Relaxed crystal structures

Mn2IrO6 (P-421m), relaxed in r2SCAN+U:
{"group": "P-42_1m", "cell": {"a": 4.435, "c": 8.92}, "sites": [["Mn", "2c", 0, 0.5, 0.0793], ["Mn", "2c", 0, 0.5, 0.7587], ["Ir", "2c", 0, 0.5, 0.4127], ["O", "4e", 0.1926, 0.6926, 0.5901], ["O", "4e", 0.1951, 0.6951, 0.9189], ["O", "4e", 0.1971, 0.6971, 0.2392]]}

Mn2IrO6 (P321), relaxed in r2SCAN+U:
{"group": "P321", "cell": {"a": 8.48, "c": 4.391}, "sites": [["Ir", "1a", 0, 0, 0], ["Ir", "2d", "1/3", "2/3", 0.5101], ["Mn", "3e", 0.3534, 0, 0], ["Mn", "3f", 0.6872, 0, 0.5], ["O", "6g", 0.1209, 0.8983, 0.7624], ["O", "6g", 0.4273, 0.5379, 0.7475], ["O", "6g", 0.2211, 0.7774, 0.2717]]}

Mn2IrO6 (Pbcn), relaxed in r2SCAN+U:
{"group": "Pbcn", "cell": {"a": 13.071, "b": 5.413, "c": 4.947}, "sites": [["Ir", "4c", 0, 0.3488, 0.25], ["Mn", "8d", 0.3302, 0.359, 0.2547], ["O", "8d", 0.0901, 0.1051, 0.0784], ["O", "8d", 0.4188, 0.1153, 0.0893], ["O", "8d", 0.755, 0.1152, 0.0733]]}

Mn2IrO6 (Pm), relaxed in r2SCAN+U:
{"group": "Pm", "cell": {"a": 5.947, "b": 2.902, "c": 7.023, "beta": 99.19}, "sites": [["Mn", "1a", 0, 0, 0], ["Mn", "1b", 0.4938, 0.5, 0.9854], ["Ir", "1a", 0.3429, 0, 0.5438], ["O", "1a", 0.0487, 0, 0.5445], ["O", "1a", 0.2655, 0, 0.2564], ["O", "1a", 0.4758, 0, 0.1865], ["O", "1a", 0.5109, 0, 0.798], ["O", "1b", 0.1741, 0.5, 0.922], ["O", "1b", 0.8126, 0.5, 0.0558]]}

Mn2IrO6 (P-421m), relaxed in r2SCAN+U:
{"group": "P-42_1m", "cell": {"a": 4.43, "c": 35.66}, "sites": [["Ir", "2c", 0, 0.5, 0.0224], ["Ir", "2c", 0, 0.5, 0.9331], ["Ir", "2c", 0, 0.5, 0.1119], ["Ir", "2c", 0, 0.5, 0.8441], ["Mn", "2c", 0, 0.5, 0.1988], ["Mn", "2c", 0, 0.5, 0.7607], ["Mn", "2c", 0, 0.5, 0.2792], ["Mn", "2c", 0, 0.5, 0.6806], ["Mn", "2c", 0, 0.5, 0.3595], ["Mn", "2c", 0, 0.5, 0.6003], ["Mn", "2c", 0, 0.5, 0.4398], ["Mn", "2c", 0, 0.5, 0.5201], ["O", "4e", 0.1901, 0.6901, 0.9777], ["O", "4e", 0.19, 0.69, 0.067], ["O", "4e", 0.1913, 0.6913, 0.8886], ["O", "4e", 0.191, 0.691, 0.1563], ["O", "4e", 0.1972, 0.6972, 0.8009], ["O", "4e", 0.1947, 0.6947, 0.2387], ["O", "4e", 0.1945, 0.6945, 0.7207], ["O", "4e", 0.1948, 0.6948, 0.3193], ["O", "4e", 0.1949, 0.6949, 0.6406], ["O", "4e", 0.1949, 0.6949, 0.3996], ["O", "4e", 0.1949, 0.6949, 0.5602], ["O", "4e", 0.1946, 0.6946, 0.4798]]}

Mn2IrO6 (P21/c), relaxed in r2SCAN+U:
{"group": "P2_1/c", "cell": {"a": 8.907, "b": 4.45, "c": 5.327, "beta": 123.8}, "sites": [["Ir", "2a", 0, 0, 0], ["Mn", "4e", 0.3398, -0.0036, -0.0002], ["O", "4e", 0.1087, 0.3135, 0.2993], ["O", "4e", 0.4349, 0.3045, 0.305], ["O", "4e", 0.7605, 0.2984, 0.3096]]}

Mn2IrO6 (Pnnm), relaxed in r2SCAN+U:
{"group": "Pnnm", "cell": {"a": 13.331, "b": 4.436, "c": 3.035}, "sites": [["Ir", "2a", 0, 0, 0], ["Mn", "4g", 0.33, -0.0053, 0], ["O", "4g", 0.1031, 0.3025, 0], ["O", "4g", 0.4347, 0.2959, 0], ["O", "4g", 0.7687, 0.3103, 0]]}

Mn2IrO6 (P21/c), relaxed in r2SCAN+U:
{"group": "P2_1/n", "cell": {"a": 18.052, "b": 4.457, "c": 5.367, "beta": 124.15}, "sites": [["Ir", "4e", 0.0857, -0.001, -0.0022], ["Mn", "4e", 0.2506, -0.0003, -0.0042], ["Mn", "4e", 0.4151, 0.0011, -0.0005], ["O", "4e", 0.1352, 0.3099, 0.2999], ["O", "4e", 0.2974, 0.3013, 0.307], ["O", "4e", 0.467, 0.3053, 0.303], ["O", "4e", 0.6364, 0.3083, 0.2942], ["O", "4e", 0.8009, 0.3043, 0.3106], ["O", "4e", 0.9667, 0.31, 0.3052]]}

Mn2IrO6 (C2/m), relaxed in r2SCAN+U:
{"group": "C2/m", "cell": {"a": 13.937, "b": 2.99, "c": 4.457, "beta": 91.51}, "sites": [["Ir", "2a", 0, 0, 0], ["Mn", "4i", 0.6611, 0, 0.5111], ["O", "4i", 0.1074, 0, 0.29], ["O", "4i", 0.5595, 0, 0.7858], ["O", "4i", 0.2236, 0, 0.7088]]}

Mn2IrO6 (P-31m), relaxed in r2SCAN+U:
{"group": "P-31m", "cell": {"a": 4.834, "c": 4.255}, "sites": [["Ir", "1a", 0, 0, 0], ["Mn", "2d", "1/3", "2/3", 0.5], ["O", "6k", 0.3426, 0, 0.2591]]}
